Relaxed structures from a DFT study of interstitial F at the C core of the basal 90° Shockley partial in SiC (P63mc)

They can include metastable forms and reference structures, such as a clean host or a free molecule. Learned potentials proposed many of the starting structures, and made any amorphous part.

Carriers that the clean core traps (448 C and 448 Si atoms, charge +2), relaxed in r2SCAN:
896
Lattice="19.5304 -20.1947 -1.4829 17.7455 20.1947 1.5496 0 0 12.3107" pbc="T T T"
C 7.009 -2.978 -0.085
Si 5.33 -2.253 -0.104
C 19.096 -17.97 -0.034
Si 20.9 -17.344 -0.035
C 20.981 -15.452 -0.011
C 15.687 -15.422 -0.013
Si 17.465 -14.797 -0.008
Si 22.776 -14.828 -0.004
C 17.498 -12.906 0.013
C 22.813 -12.923 0.022
Si 15.738 -12.271 0.015
Si 21.042 -12.287 0.02
Si 26.388 -12.32 0.045
C 10.429 -10.412 0.024
C 15.736 -10.394 0.033
C 21.051 -10.391 0.04
Si 13.964 -9.774 0.034
Si 19.273 -9.759 0.041
Si 24.618 -9.754 0.049
C 8.648 -7.949 0.005
Si 10.42 -7.352 0.038
C 31.808 -5.318 0.027
Si 6.933 -4.85 -0.033
Si 28.177 -4.596 0.035
C 33.725 -2.811 -0.007
C 28.167 -2.615 0.001
Si 31.958 -2.16 -0.02
C 26.398 -10.4 0.051
C 13.942 -7.898 0.052
C 19.251 -7.863 0.06
C 24.615 -7.834 0.064
C 29.972 -7.83 0.051
Si 15.697 -7.256 0.061
Si 21.022 -7.233 0.066
Si 26.397 -7.189 0.065
C 10.412 -5.505 0.062
C 15.646 -5.373 0.086
C 20.97 -5.339 0.087
C 26.382 -5.263 0.079
Si 12.139 -4.816 0.085
Si 17.393 -4.727 0.09
Si 22.738 -4.699 0.093
C 12.084 -2.932 0.133
C 17.282 -2.834 0.114
C 22.629 -2.8 0.122
Si 15.483 -2.218 0.124
Si 20.797 -2.191 0.117
Si 26.238 -2.099 0.129
C 20.593 -0.304 0.135
Si 18.775 0.325 0.127
Si 10.32 -2.406 0.157
C 15.261 -0.333 0.152
Si 13.43 0.279 0.198
Si 24.049 0.381 0.186
C 25.88 -0.224 0.299
C 9.897 -0.573 0.453
C 8.309 -0.558 1.1
C 29.58 -0.201 1.307
C 4.432 -2.874 1.447
Si 7.889 -2.39 1.441
Si 2.709 -2.214 1.45
C 2.923 -0.318 1.411
Si 4.757 0.293 1.364
Si 31.41 0.401 1.435
C 4.935 2.183 1.429
Si 6.778 2.767 1.437
Si 18.245 -17.329 1.507
C 23.655 -15.472 1.53
C 18.325 -15.44 1.527
Si 14.836 -14.769 1.529
Si 20.111 -14.811 1.532
Si 7.766 -7.347 1.538
C 7.778 -5.492 1.521
C 30.988 -2.76 1.531
Si 34.662 -2.189 1.526
Si 29.198 -2.076 1.503
C 34.861 -0.292 1.493
Si 36.678 0.336 1.502
C 31.581 2.279 1.502
Si 33.364 2.89 1.514
Si 28.17 3.031 1.528
C 6.819 4.675 1.493
C 28.181 4.87 1.542
Si 29.951 5.46 1.54
Si 10.429 10.431 1.543
C 15.798 12.31 1.53
C 21.099 12.285 1.533
Si 17.583 12.931 1.527
Si 22.87 12.89 1.535
Si 12.24 12.968 1.528
C 17.64 14.826 1.505
C 22.906 14.765 1.511
Si 14.096 15.481 1.503
Si 19.433 15.452 1.5
C 19.547 17.35 1.469
Si 17.805 17.994 1.47
C 14.856 -12.891 1.55
C 20.15 -12.913 1.555
C 25.487 -12.948 1.577
Si 13.093 -12.264 1.552
Si 18.384 -12.28 1.556
Si 23.712 -12.298 1.567
C 13.088 -10.402 1.568
C 18.388 -10.393 1.575
C 23.724 -10.392 1.583
Si 11.314 -9.801 1.566
Si 16.614 -9.762 1.577
Si 21.942 -9.757 1.583
Si 27.291 -9.755 1.594
C 11.302 -7.942 1.577
C 16.589 -7.873 1.597
C 21.928 -7.852 1.601
C 27.295 -7.824 1.601
Si 13.054 -7.294 1.593
Si 18.352 -7.242 1.602
Si 23.706 -7.216 1.606
Si 29.078 -7.184 1.589
C 13.02 -5.422 1.62
C 18.297 -5.354 1.625
C 23.667 -5.313 1.626
C 29.09 -5.243 1.576
Si 9.541 -4.915 1.602
Si 14.753 -4.75 1.629
Si 20.054 -4.716 1.63
Si 25.445 -4.658 1.629
Si 30.92 -4.67 1.563
C 10.512 2.085 1.649
C 15.944 2.202 1.65
C 21.257 2.23 1.644
C 26.439 2.388 1.637
Si 12.306 2.768 1.647
Si 17.703 2.839 1.639
Si 22.987 2.885 1.643
C 12.239 4.671 1.604
C 17.618 4.726 1.61
C 22.926 4.763 1.609
Si 8.627 5.284 1.561
Si 14.022 5.33 1.603
Si 19.38 5.368 1.606
Si 24.664 5.438 1.595
C 8.636 7.217 1.555
C 13.993 7.239 1.578
C 19.341 7.258 1.582
C 24.646 7.302 1.577
C 29.954 7.323 1.56
Si 12.204 7.861 1.569
Si 17.558 7.88 1.578
Si 22.869 7.899 1.578
Si 28.181 7.929 1.563
C 12.207 9.776 1.55
C 17.551 9.771 1.556
C 22.857 9.768 1.562
Si 15.776 10.406 1.55
Si 21.088 10.399 1.555
Si 26.397 10.386 1.566
C 9.556 -3.085 1.667
C 14.654 -2.858 1.661
C 19.941 -2.821 1.653
C 25.36 -2.749 1.665
Si 12.868 -2.259 1.681
Si 18.128 -2.202 1.654
Si 23.493 -2.168 1.665
C 17.931 -0.316 1.668
C 23.244 -0.283 1.714
Si 16.11 0.31 1.681
Si 21.424 0.342 1.677
C 12.58 -0.377 1.764
Si 10.706 0.186 1.892
Si 26.605 0.552 1.866
Si 7.492 0.207 2.746
Si 28.851 0.562 2.822
C 5.616 -0.36 2.875
C 19.096 -17.97 3.044
Si 20.9 -17.344 3.042
Si 6.933 -4.85 3.045
C 7.008 -2.978 2.993
Si 5.33 -2.253 2.974
C 32.21 -0.267 2.986
Si 2.069 0.322 2.959
Si 34.03 0.355 3.027
C 7.684 2.104 2.967
C 2.235 2.212 2.982
C 29.009 2.395 3.046
Si 4.055 2.826 2.976
Si 30.772 2.956 3.048
Si 5.93 5.33 3.034
C 14.971 14.842 3.045
C 20.286 14.809 3.044
Si 22.068 15.423 3.04
Si 16.776 15.464 3.04
C 16.886 17.364 3.015
C 20.981 -15.452 3.067
C 15.687 -15.422 3.064
Si 17.465 -14.797 3.069
Si 22.776 -14.828 3.073
C 17.498 -12.906 3.091
C 22.813 -12.923 3.1
Si 15.738 -12.271 3.092
Si 21.042 -12.287 3.098
Si 26.388 -12.319 3.123
C 10.429 -10.412 3.102
C 15.736 -10.394 3.111
C 21.051 -10.391 3.117
C 26.398 -10.4 3.129
Si 13.964 -9.774 3.111
Si 19.273 -9.759 3.118
Si 24.618 -9.754 3.126
C 8.648 -7.949 3.083
C 13.942 -7.898 3.13
C 19.251 -7.863 3.138
C 24.615 -7.834 3.142
C 29.972 -7.83 3.129
Si 10.42 -7.352 3.115
Si 15.697 -7.256 3.138
Si 21.022 -7.233 3.143
Si 26.397 -7.189 3.143
C 10.412 -5.505 3.14
C 31.808 -5.318 3.105
Si 28.177 -4.596 3.113
C 33.724 -2.81 3.071
C 28.167 -2.615 3.078
Si 31.958 -2.161 3.058
C 34.198 2.24 3.051
Si 9.546 2.691 3.139
C 9.528 4.625 3.118
C 14.938 4.71 3.148
C 20.28 4.738 3.15
C 25.551 4.833 3.135
C 30.812 4.82 3.074
Si 11.321 5.294 3.133
Si 16.71 5.354 3.144
Si 22.03 5.387 3.144
Si 27.303 5.476 3.092
C 11.311 7.218 3.11
C 16.673 7.252 3.12
C 21.998 7.269 3.121
C 27.297 7.33 3.101
Si 9.53 7.86 3.094
Si 14.885 7.871 3.114
Si 20.219 7.886 3.118
Si 25.521 7.919 3.112
C 9.536 9.785 3.083
C 14.882 9.772 3.093
C 20.208 9.768 3.098
C 25.511 9.775 3.106
Si 13.105 10.413 3.086
Si 18.437 10.404 3.092
Si 23.737 10.39 3.098
C 13.125 12.328 3.069
C 18.456 12.3 3.07
C 23.739 12.261 3.079
Si 14.919 12.942 3.065
Si 20.233 12.92 3.068
C 15.646 -5.373 3.163
C 20.97 -5.339 3.164
C 26.382 -5.263 3.157
Si 12.139 -4.816 3.163
Si 17.393 -4.727 3.168
Si 22.738 -4.699 3.171
C 12.084 -2.932 3.21
C 17.282 -2.834 3.192
C 22.629 -2.8 3.2
Si 10.32 -2.406 3.234
Si 15.483 -2.218 3.202
Si 20.797 -2.191 3.195
Si 26.238 -2.099 3.206
C 15.261 -0.333 3.229
C 20.593 -0.305 3.213
Si 18.775 0.325 3.205
C 13.249 2.171 3.199
C 18.612 2.215 3.182
C 23.875 2.263 3.188
Si 15.022 2.818 3.183
Si 20.359 2.855 3.178
Si 25.571 2.979 3.173
Si 13.43 0.279 3.276
Si 24.049 0.381 3.264
C 25.881 -0.224 3.377
C 9.897 -0.573 3.53
C 8.308 -0.558 4.177
C 29.578 -0.201 4.384
Si 4.757 0.293 4.442
C 4.432 -2.874 4.524
Si 7.889 -2.39 4.519
Si 2.709 -2.214 4.528
C 2.924 -0.318 4.489
Si 31.41 0.401 4.513
C 4.935 2.183 4.506
Si 6.778 2.766 4.515
C 19.547 17.35 4.546
Si 17.805 17.994 4.548
C 17.994 19.891 4.522
Si 18.245 -17.329 4.585
C 23.655 -15.472 4.608
C 18.325 -15.44 4.605
Si 14.836 -14.769 4.607
Si 20.111 -14.811 4.609
C 14.856 -12.891 4.628
C 20.15 -12.913 4.632
Si 13.093 -12.264 4.63
Si 18.384 -12.28 4.634
Si 23.712 -12.298 4.644
C 13.088 -10.402 4.646
Si 11.314 -9.801 4.644
Si 7.766 -7.347 4.615
C 7.778 -5.492 4.598
Si 30.92 -4.67 4.641
C 30.988 -2.76 4.609
Si 34.662 -2.189 4.604
Si 29.197 -2.077 4.581
C 34.861 -0.292 4.57
Si 36.678 0.336 4.579
C 31.581 2.279 4.58
Si 33.363 2.89 4.591
Si 28.17 3.031 4.606
C 6.819 4.675 4.571
C 28.181 4.87 4.62
Si 8.627 5.284 4.638
Si 29.951 5.46 4.618
C 8.636 7.217 4.632
C 29.954 7.323 4.638
Si 12.204 7.861 4.647
Si 28.181 7.929 4.641
C 12.207 9.776 4.628
C 17.551 9.771 4.634
C 22.857 9.768 4.64
Si 10.429 10.431 4.621
Si 15.776 10.406 4.628
Si 21.088 10.399 4.633
Si 26.397 10.385 4.643
C 15.798 12.31 4.607
C 21.099 12.285 4.611
Si 17.583 12.931 4.605
Si 22.87 12.89 4.612
Si 12.24 12.968 4.606
C 17.64 14.826 4.583
C 22.906 14.765 4.588
Si 14.096 15.481 4.581
Si 19.433 15.452 4.578
C 25.487 -12.948 4.654
C 18.388 -10.393 4.653
C 23.724 -10.392 4.661
Si 16.614 -9.762 4.654
Si 21.942 -9.757 4.661
Si 27.291 -9.755 4.671
C 11.302 -7.942 4.655
C 16.589 -7.873 4.674
C 21.928 -7.852 4.679
C 27.295 -7.824 4.678
Si 13.054 -7.294 4.67
Si 18.352 -7.242 4.68
Si 23.706 -7.216 4.684
Si 29.078 -7.184 4.666
C 13.02 -5.422 4.697
C 18.297 -5.354 4.702
C 23.667 -5.313 4.703
C 29.09 -5.243 4.654
Si 9.541 -4.915 4.68
Si 14.753 -4.75 4.707
Si 20.054 -4.716 4.708
Si 25.445 -4.658 4.706
C 9.556 -3.085 4.745
C 14.654 -2.858 4.739
C 19.941 -2.821 4.731
C 25.36 -2.75 4.742
Si 18.128 -2.202 4.732
Si 23.493 -2.168 4.743
C 17.931 -0.316 4.745
C 10.512 2.085 4.726
C 15.944 2.202 4.727
C 21.257 2.23 4.722
C 26.439 2.388 4.714
Si 12.306 2.768 4.725
Si 17.703 2.839 4.717
Si 22.987 2.885 4.72
C 12.239 4.671 4.681
C 17.618 4.726 4.688
C 22.926 4.763 4.687
Si 14.022 5.33 4.681
Si 19.38 5.368 4.684
Si 24.664 5.437 4.673
C 13.993 7.239 4.656
C 19.341 7.258 4.66
C 24.646 7.302 4.655
Si 17.558 7.88 4.655
Si 22.869 7.899 4.656
Si 12.868 -2.259 4.759
C 12.58 -0.377 4.841
C 23.244 -0.283 4.791
Si 16.11 0.31 4.759
Si 21.424 0.342 4.755
Si 26.605 0.552 4.943
Si 10.706 0.186 4.97
Si 7.492 0.207 5.824
Si 28.852 0.562 5.901
C 5.616 -0.36 5.952
Si 2.069 0.322 6.036
C 7.684 2.104 6.044
C 19.096 -17.97 6.121
Si 20.9 -17.344 6.12
C 20.981 -15.452 6.144
C 15.687 -15.422 6.142
Si 17.465 -14.797 6.147
Si 6.933 -4.85 6.122
C 7.008 -2.978 6.071
C 33.724 -2.81 6.149
Si 5.33 -2.253 6.051
Si 31.958 -2.161 6.135
C 32.209 -0.267 6.063
Si 34.03 0.355 6.105
C 2.235 2.212 6.059
C 34.198 2.24 6.128
C 29.009 2.395 6.124
Si 4.055 2.826 6.053
Si 30.772 2.956 6.126
Si 5.93 5.33 6.111
C 13.125 12.328 6.147
C 18.456 12.3 6.147
Si 14.919 12.942 6.143
Si 20.233 12.92 6.145
C 14.971 14.842 6.123
C 20.286 14.809 6.122
Si 22.068 15.423 6.118
Si 16.775 15.464 6.118
C 16.886 17.365 6.092
Si 22.776 -14.828 6.151
C 17.498 -12.906 6.169
C 22.813 -12.923 6.177
Si 15.738 -12.271 6.17
Si 21.042 -12.287 6.176
Si 26.388 -12.32 6.201
C 10.429 -10.412 6.18
C 15.736 -10.394 6.189
C 21.051 -10.391 6.195
C 26.398 -10.4 6.207
Si 13.964 -9.774 6.189
Si 19.273 -9.759 6.196
Si 24.618 -9.754 6.204
C 8.648 -7.949 6.16
C 13.942 -7.898 6.207
C 19.251 -7.863 6.216
C 24.615 -7.834 6.219
C 29.972 -7.83 6.206
Si 10.42 -7.352 6.193
Si 15.697 -7.256 6.216
Si 21.022 -7.233 6.221
Si 26.397 -7.189 6.221
C 10.412 -5.505 6.217
C 15.646 -5.373 6.241
C 20.97 -5.339 6.242
C 26.382 -5.263 6.234
C 31.808 -5.318 6.182
Si 12.139 -4.816 6.24
Si 17.393 -4.727 6.246
Si 22.738 -4.699 6.249
Si 28.177 -4.596 6.191
C 28.167 -2.615 6.156
Si 9.546 2.691 6.217
C 9.528 4.625 6.196
C 14.938 4.71 6.226
C 20.28 4.738 6.227
C 25.551 4.833 6.212
C 30.812 4.82 6.152
Si 11.321 5.294 6.21
Si 16.71 5.354 6.222
Si 22.03 5.387 6.221
Si 27.303 5.476 6.17
C 11.311 7.218 6.188
C 16.673 7.252 6.198
C 21.998 7.269 6.198
C 27.297 7.33 6.178
Si 9.53 7.86 6.172
Si 14.885 7.871 6.192
Si 20.219 7.886 6.196
Si 25.521 7.919 6.19
C 9.536 9.785 6.16
C 14.882 9.772 6.17
C 20.208 9.768 6.175
C 25.511 9.775 6.183
Si 13.105 10.413 6.164
Si 18.437 10.404 6.169
Si 23.737 10.39 6.176
C 23.739 12.261 6.156
C 12.084 -2.932 6.288
C 17.282 -2.834 6.269
C 22.629 -2.8 6.277
Si 10.32 -2.406 6.312
Si 15.483 -2.218 6.28
Si 20.797 -2.191 6.272
Si 26.238 -2.1 6.284
C 15.261 -0.333 6.307
C 20.593 -0.304 6.29
Si 18.775 0.325 6.282
Si 24.049 0.381 6.341
C 13.249 2.171 6.277
C 18.612 2.215 6.26
C 23.875 2.263 6.265
Si 15.022 2.818 6.261
Si 20.359 2.855 6.255
Si 25.571 2.979 6.251
Si 13.43 0.279 6.353
C 25.882 -0.224 6.455
C 9.897 -0.573 6.608
C 8.308 -0.558 7.255
C 29.578 -0.201 7.462
Si 4.757 0.293 7.519
C 4.432 -2.874 7.602
Si 7.889 -2.39 7.596
Si 2.709 -2.214 7.605
C 2.924 -0.318 7.566
C 34.861 -0.292 7.648
Si 31.41 0.401 7.591
C 4.935 2.183 7.584
Si 6.778 2.766 7.593
C 6.819 4.675 7.649
C 19.547 17.35 7.624
Si 17.805 17.994 7.625
C 17.995 19.891 7.6
Si 18.245 -17.329 7.663
C 23.655 -15.472 7.686
C 18.325 -15.44 7.683
Si 14.836 -14.769 7.684
Si 20.111 -14.811 7.687
C 14.856 -12.891 7.706
C 20.15 -12.913 7.71
C 25.487 -12.948 7.732
Si 13.093 -12.264 7.707
Si 18.384 -12.28 7.711
Si 23.712 -12.298 7.722
C 13.088 -10.402 7.724
C 18.388 -10.393 7.731
C 23.724 -10.392 7.738
Si 11.314 -9.801 7.721
Si 16.614 -9.762 7.732
Si 21.942 -9.757 7.738
Si 27.291 -9.755 7.749
C 11.302 -7.942 7.732
Si 7.766 -7.347 7.693
Si 13.054 -7.294 7.748
Si 29.078 -7.184 7.744
C 7.778 -5.492 7.676
C 29.09 -5.243 7.731
Si 30.92 -4.67 7.718
C 30.988 -2.76 7.687
Si 34.662 -2.189 7.682
Si 29.198 -2.077 7.659
Si 36.678 0.336 7.657
C 31.581 2.279 7.658
Si 33.364 2.89 7.669
Si 28.17 3.031 7.684
C 28.181 4.87 7.698
Si 8.627 5.284 7.716
Si 29.951 5.46 7.696
C 8.636 7.217 7.71
C 13.993 7.239 7.734
C 19.341 7.258 7.738
C 24.646 7.302 7.732
C 29.954 7.323 7.715
Si 12.204 7.861 7.725
Si 17.558 7.88 7.733
Si 22.869 7.899 7.734
Si 28.181 7.929 7.719
C 12.207 9.776 7.706
C 17.551 9.771 7.712
C 22.857 9.768 7.717
Si 10.429 10.431 7.698
Si 15.776 10.406 7.706
Si 21.088 10.399 7.711
Si 26.397 10.385 7.721
C 15.798 12.31 7.685
C 21.099 12.285 7.689
Si 17.583 12.931 7.682
Si 22.87 12.89 7.69
Si 12.24 12.968 7.683
C 17.64 14.826 7.66
C 22.906 14.765 7.666
Si 14.096 15.481 7.658
Si 19.433 15.452 7.655
C 16.589 -7.873 7.752
C 21.928 -7.852 7.757
C 27.295 -7.824 7.756
Si 18.352 -7.242 7.758
Si 23.706 -7.216 7.761
C 13.02 -5.422 7.775
C 18.297 -5.354 7.78
C 23.667 -5.313 7.781
Si 9.541 -4.915 7.757
Si 14.753 -4.75 7.784
Si 20.054 -4.716 7.785
Si 25.445 -4.658 7.784
C 9.556 -3.085 7.822
C 14.654 -2.858 7.816
C 19.941 -2.821 7.809
C 25.36 -2.75 7.82
Si 12.868 -2.259 7.837
Si 18.128 -2.202 7.81
Si 23.493 -2.168 7.82
C 17.931 -0.316 7.823
Si 16.11 0.31 7.837
Si 21.424 0.342 7.832
C 10.512 2.085 7.804
C 15.944 2.202 7.805
C 21.257 2.23 7.799
C 26.439 2.388 7.792
Si 12.306 2.768 7.802
Si 17.703 2.839 7.794
Si 22.987 2.885 7.798
C 12.239 4.671 7.759
C 17.618 4.726 7.766
C 22.926 4.763 7.764
Si 14.022 5.33 7.758
Si 19.38 5.368 7.761
Si 24.664 5.437 7.75
C 12.58 -0.377 7.919
C 23.244 -0.283 7.869
Si 10.706 0.186 8.047
Si 26.605 0.552 8.022
Si 7.492 0.207 8.902
C 5.616 -0.36 9.03
Si 28.852 0.562 8.979
C 7.009 -2.978 9.148
Si 5.33 -2.253 9.129
C 32.21 -0.266 9.141
Si 2.069 0.322 9.114
C 7.684 2.104 9.122
C 2.235 2.212 9.137
Si 4.055 2.826 9.131
C 19.096 -17.97 9.199
Si 20.9 -17.344 9.198
C 20.981 -15.452 9.222
C 15.687 -15.422 9.22
Si 17.465 -14.797 9.225
Si 22.776 -14.828 9.229
C 17.498 -12.906 9.246
Si 15.738 -12.271 9.248
C 8.648 -7.949 9.238
Si 6.933 -4.85 9.2
C 33.724 -2.81 9.226
C 28.167 -2.615 9.234
Si 31.958 -2.161 9.213
Si 34.03 0.355 9.182
C 34.198 2.24 9.206
C 29.009 2.395 9.202
Si 30.772 2.956 9.204
C 30.812 4.82 9.229
Si 5.93 5.33 9.189
Si 27.303 5.476 9.247
Si 9.53 7.86 9.25
C 9.536 9.785 9.238
C 14.882 9.772 9.248
Si 13.105 10.413 9.242
Si 18.437 10.404 9.247
C 13.125 12.328 9.225
C 18.456 12.3 9.225
C 23.739 12.261 9.234
Si 14.919 12.942 9.221
Si 20.233 12.92 9.223
C 14.971 14.842 9.2
C 20.286 14.809 9.199
Si 22.068 15.423 9.196
Si 16.776 15.464 9.196
C 16.886 17.365 9.17
C 22.813 -12.923 9.255
Si 21.042 -12.287 9.253
Si 26.388 -12.32 9.278
C 10.429 -10.412 9.257
C 15.736 -10.394 9.266
C 21.051 -10.391 9.273
C 26.398 -10.4 9.284
Si 13.964 -9.774 9.267
Si 19.273 -9.759 9.274
Si 24.618 -9.754 9.282
C 13.942 -7.898 9.285
C 19.251 -7.863 9.293
C 24.615 -7.834 9.297
C 29.972 -7.83 9.284
Si 10.42 -7.352 9.271
Si 15.697 -7.256 9.294
Si 21.022 -7.233 9.299
Si 26.397 -7.189 9.298
C 10.412 -5.505 9.295
C 15.646 -5.373 9.319
C 20.97 -5.339 9.32
C 26.383 -5.263 9.312
C 31.808 -5.318 9.26
Si 12.139 -4.816 9.318
Si 17.393 -4.727 9.323
Si 22.738 -4.699 9.326
Si 28.177 -4.596 9.268
C 17.282 -2.834 9.347
Si 20.797 -2.191 9.35
C 18.612 2.215 9.337
C 23.875 2.263 9.343
Si 9.546 2.691 9.294
Si 15.022 2.818 9.339
Si 20.359 2.855 9.333
Si 25.571 2.979 9.329
C 9.528 4.625 9.273
C 14.938 4.71 9.303
C 20.28 4.738 9.305
C 25.551 4.833 9.29
Si 11.321 5.294 9.288
Si 16.71 5.354 9.299
Si 22.03 5.387 9.299
C 11.311 7.218 9.265
C 16.673 7.252 9.275
C 21.998 7.269 9.276
C 27.297 7.33 9.256
Si 14.885 7.871 9.269
Si 20.219 7.886 9.273
Si 25.521 7.919 9.267
C 20.208 9.768 9.253
C 25.511 9.775 9.261
Si 23.737 10.39 9.253
C 12.084 -2.932 9.366
C 22.629 -2.8 9.355
Si 10.32 -2.406 9.39
Si 15.483 -2.218 9.357
Si 26.238 -2.099 9.362
C 15.261 -0.333 9.385
C 20.593 -0.304 9.368
Si 13.43 0.279 9.431
Si 18.775 0.325 9.36
Si 24.049 0.381 9.419
C 13.249 2.171 9.354
C 25.881 -0.224 9.533
C 9.897 -0.573 9.686
C 8.308 -0.558 10.333
C 29.58 -0.201 10.54
C 2.924 -0.318 10.644
Si 4.757 0.293 10.597
Si 18.245 -17.329 10.74
C 4.432 -2.874 10.68
Si 7.889 -2.39 10.674
Si 2.709 -2.214 10.683
Si 29.198 -2.076 10.736
C 34.861 -0.292 10.725
Si 36.678 0.336 10.735
Si 31.41 0.401 10.668
C 4.935 2.183 10.662
C 31.581 2.279 10.735
Si 6.778 2.766 10.67
Si 33.364 2.89 10.747
C 6.819 4.675 10.726
C 17.64 14.826 10.738
C 22.906 14.765 10.744
Si 14.096 15.481 10.736
Si 19.433 15.452 10.733
C 19.547 17.35 10.702
Si 17.805 17.994 10.703
C 17.995 19.891 10.678
C 23.655 -15.472 10.763
C 18.325 -15.44 10.76
Si 14.836 -14.769 10.762
Si 20.111 -14.811 10.765
C 14.856 -12.891 10.783
C 20.15 -12.913 10.788
C 25.487 -12.948 10.809
Si 13.093 -12.264 10.785
Si 18.384 -12.28 10.789
Si 23.712 -12.298 10.8
C 13.088 -10.402 10.801
C 18.388 -10.393 10.808
C 23.724 -10.392 10.816
Si 11.314 -9.801 10.799
Si 16.614 -9.762 10.81
Si 21.942 -9.757 10.816
Si 27.291 -9.755 10.827
C 11.302 -7.942 10.81
C 16.589 -7.873 10.83
C 21.928 -7.852 10.834
C 27.295 -7.824 10.834
Si 7.766 -7.346 10.771
Si 13.054 -7.294 10.826
Si 18.352 -7.242 10.835
Si 23.706 -7.216 10.839
Si 29.078 -7.184 10.822
C 7.778 -5.492 10.754
C 29.09 -5.243 10.809
Si 9.541 -4.915 10.835
Si 30.92 -4.67 10.796
C 30.988 -2.76 10.764
Si 34.662 -2.189 10.759
Si 28.17 3.032 10.762
C 12.239 4.671 10.837
C 17.618 4.726 10.843
C 22.926 4.763 10.842
C 28.181 4.87 10.776
Si 8.627 5.284 10.794
Si 14.022 5.33 10.836
Si 19.38 5.368 10.839
Si 24.664 5.438 10.828
Si 29.951 5.46 10.774
C 8.636 7.217 10.788
C 13.993 7.239 10.811
C 19.341 7.258 10.815
C 24.646 7.302 10.81
C 29.954 7.323 10.793
Si 12.204 7.861 10.802
Si 17.558 7.88 10.811
Si 22.869 7.899 10.811
Si 28.181 7.929 10.796
C 12.207 9.776 10.783
C 17.551 9.771 10.79
C 22.857 9.768 10.795
Si 10.429 10.431 10.776
Si 15.776 10.406 10.784
Si 21.088 10.399 10.788
Si 26.397 10.386 10.799
C 15.798 12.31 10.763
C 21.099 12.285 10.766
Si 17.583 12.931 10.76
Si 22.87 12.89 10.768
Si 12.24 12.968 10.761
C 13.02 -5.422 10.853
C 18.297 -5.354 10.858
C 23.667 -5.313 10.859
Si 14.753 -4.75 10.862
Si 20.054 -4.716 10.863
Si 25.445 -4.658 10.862
C 9.556 -3.085 10.9
C 14.654 -2.858 10.894
C 19.941 -2.821 10.886
C 25.36 -2.749 10.898
Si 12.868 -2.259 10.914
Si 18.128 -2.202 10.887
Si 23.493 -2.168 10.898
C 17.931 -0.316 10.901
C 23.244 -0.283 10.947
Si 16.11 0.31 10.914
Si 21.424 0.342 10.91
C 10.512 2.085 10.881
C 15.944 2.202 10.882
C 21.257 2.23 10.877
C 26.439 2.388 10.87
Si 12.306 2.768 10.88
Si 17.703 2.839 10.872
Si 22.987 2.885 10.876
C 12.58 -0.377 10.997
Si 10.706 0.186 11.125
Si 26.606 0.552 11.1
Si 7.491 0.207 11.98
C 5.616 -0.36 12.108
Si 28.851 0.562 12.056
C 32.21 -0.267 12.219
Si 2.069 0.322 12.192
C 7.684 2.105 12.2
C 2.235 2.212 12.215
Si 4.055 2.826 12.209
C 16.886 17.364 12.248
Si 34.03 0.355 12.26
C 34.198 2.24 12.284
C 29.009 2.395 12.279
Si 30.772 2.956 12.281
C 30.812 4.82 12.307
Si 5.93 5.33 12.267
Si 27.303 5.476 12.325
C 11.311 7.218 12.343
C 27.297 7.33 12.334
Si 9.53 7.86 12.327
Si 14.885 7.871 12.347
Si 25.521 7.919 12.345
C 9.536 9.785 12.316
C 14.882 9.772 12.326
C 20.208 9.768 12.331
C 25.511 9.775 12.339
Si 13.105 10.413 12.319
Si 18.437 10.404 12.325
Si 23.737 10.39 12.331
C 13.125 12.328 12.302
C 18.456 12.3 12.303
C 23.739 12.261 12.312
Si 14.919 12.942 12.298
Si 20.233 12.92 12.301
C 14.971 14.842 12.278
C 20.286 14.809 12.277
Si 22.068 15.423 12.273
Si 16.776 15.464 12.273
C 13.249 2.171 12.432
C 18.612 2.215 12.415
C 23.874 2.263 12.421
Si 9.546 2.691 12.372
Si 15.022 2.818 12.416
Si 20.359 2.855 12.411
Si 25.571 2.979 12.406
C 9.528 4.625 12.351
C 14.938 4.71 12.381
C 20.28 4.738 12.383
C 25.55 4.833 12.368
Si 11.321 5.294 12.366
Si 16.71 5.354 12.377
Si 22.03 5.387 12.377
C 16.673 7.252 12.353
C 21.998 7.269 12.354
Si 20.219 7.886 12.351
C 17.995 19.891 13.755
